Relaxed crystal structures

Ba(SCN)2 (C2/c), relaxed in r2SCAN:
{"group": "C2/c", "cell": {"a": 10.443, "b": 6.86, "c": 8.541, "beta": 89.56}, "sites": [["Ba", "4e", 0, 0.1036, 0.25], ["C", "8f", 0.1204, 0.356, 0.6073], ["N", "8f", 0.0626, 0.2223, 0.5578], ["S", "8f", 0.2011, 0.4617, 0.1777]]}

Sr2NCl (R-3m), relaxed in r2SCAN:
{"group": "R-3m", "cell": {"a": 3.889, "c": 21.106}, "sites": [["Sr", "6c", 0, 0, 0.2698], ["N", "3a", 0, 0, 0], ["Cl", "3b", 0, 0, 0.5]]}

NaN3 (R-3m), relaxed in r2SCAN:
{"group": "R-3m", "cell": {"a": 3.61, "c": 15.251}, "sites": [["Na", "3a", 0, 0, 0], ["N", "3b", 0, 0, 0.5], ["N", "6c", 0, 0, 0.4231]]}

Mg3NF3 (Pm-3m), relaxed in r2SCAN:
{"group": "Pm-3m", "cell": {"a": 4.205}, "sites": [["Mg", "3c", 0, 0.5, 0.5], ["N", "1b", 0.5, 0.5, 0.5], ["F", "3d", 0.5, 0, 0]]}

Sr3SbN (Pm-3m), relaxed in r2SCAN:
{"group": "Pm-3m", "cell": {"a": 5.186}, "sites": [["Sr", "3c", 0, 0.5, 0.5], ["Sb", "1a", 0, 0, 0], ["N", "1b", 0.5, 0.5, 0.5]]}

Li6NBr3 (P21/c), relaxed in r2SCAN:
{"group": "P2_1/c", "cell": {"a": 6.197, "b": 6.34, "c": 10.933, "beta": 124.35}, "sites": [["Li", "4e", 0.0793, 0.2359, 0.9207], ["Li", "4e", 0.2308, 0.6611, 0.4727], ["Li", "4e", 0.2909, 0.0768, 0.1953], ["N", "2a", 0, 0, 0], ["Br", "2d", 0.5, 0, 0.5], ["Br", "4e", 0.256, 0.0192, 0.7607]]}

NH6PO4 (I-42d), relaxed in r2SCAN:
{"group": "I-42d", "cell": {"a": 7.371, "c": 7.633}, "sites": [["N", "4a", 0, 0, 0], ["H", "8d", 0.3551, 0.25, 0.125], ["H", "16e", 0.0185, 0.6136, 0.3264], ["P", "4b", 0, 0, 0.5], ["O", "16e", 0.0881, 0.6493, 0.8632]]}

LiBr (Fm-3m), relaxed in r2SCAN:
{"group": "Fm-3m", "cell": {"a": 5.48}, "sites": [["Li", "4a", 0, 0, 0], ["Br", "4b", 0.5, 0.5, 0.5]]}
